Relaxed crystal structures

Zn2PCl (Pna21), relaxed in HSE06:
{"group": "Pna2_1", "cell": {"a": 7.179, "b": 7.831, "c": 6.499}, "sites": [["P", "4a", 0.1062, 0.1287, 0], ["Cl", "4a", 0.0736, 0.6263, 0.0058], ["Zn", "4a", 0.0344, 0.0964, 0.3398], ["Zn", "4a", 0.0856, 0.6509, 0.405]]}

Zn4AsS2Cl (I-4), relaxed in HSE06:
{"group": "I-4", "cell": {"a": 5.625, "c": 11.028}, "sites": [["As", "2a", 0, 0, 0], ["S", "2b", 0, 0, 0.5], ["S", "2c", 0, 0.5, 0.25], ["Cl", "2d", 0, 0.5, 0.75], ["Zn", "8g", 0.229, 0.2728, 0.1146]]}

Zn4PSeSCl (Pc), relaxed in HSE06:
{"group": "Pn", "cell": {"a": 8.018, "b": 6.799, "c": 6.478, "beta": 90.06}, "sites": [["P", "2a", 0, 0.827, 0], ["Se", "2a", 0.5012, 0.8226, -0.001], ["S", "2a", 0.252, 0.3313, -0.0018], ["Cl", "2a", 0.7496, 0.3344, 0.001], ["Zn", "2a", 0.9779, 0.8425, 0.3536], ["Zn", "2a", 0.5273, 0.8587, 0.376], ["Zn", "2a", 0.2638, 0.3072, 0.3594], ["Zn", "2a", 0.7368, 0.3377, 0.4042]]}

Zn4PSeSCl (Pc), relaxed in HSE06:
{"group": "Pn", "cell": {"a": 7.861, "b": 6.927, "c": 6.484, "beta": 89.94}, "sites": [["P", "2a", 0, 0.8431, 0], ["Cl", "2a", 0.4991, 0.8252, 0.0039], ["S", "2a", 0.2495, 0.3383, 0.0027], ["Se", "2a", 0.7486, 0.3429, 0.0027], ["Zn", "2a", 0.9914, 0.7985, 0.35], ["Zn", "2a", 0.5066, 0.8378, 0.4082], ["Zn", "2a", 0.2755, 0.3266, 0.3649], ["Zn", "2a", 0.7225, 0.3418, 0.3825]]}

Zn4PS2Cl (I-4), relaxed in HSE06:
{"group": "I-4", "cell": {"a": 5.551, "c": 10.968}, "sites": [["P", "2a", 0, 0, 0], ["S", "2b", 0, 0, 0.5], ["S", "2c", 0, 0.5, 0.25], ["Cl", "2d", 0, 0.5, 0.75], ["Zn", "8g", 0.2239, 0.2663, 0.1125]]}

Zn4PSeSCl (Pmmn), relaxed in HSE06:
{"group": "Pmmn", "origin": 1, "cell": {"a": 3.967, "b": 3.962, "c": 22.354}, "sites": [["Zn", "2a", 0, 0, 0.9895], ["P", "2b", 0, 0.5, 0.066], ["Zn", "2a", 0, 0, 0.1293], ["Se", "2b", 0, 0.5, 0.806], ["Zn", "2a", 0, 0, 0.7411], ["S", "2b", 0, 0.5, 0.3171], ["Zn", "2a", 0, 0, 0.3744], ["Cl", "2b", 0, 0.5, 0.5702]]}
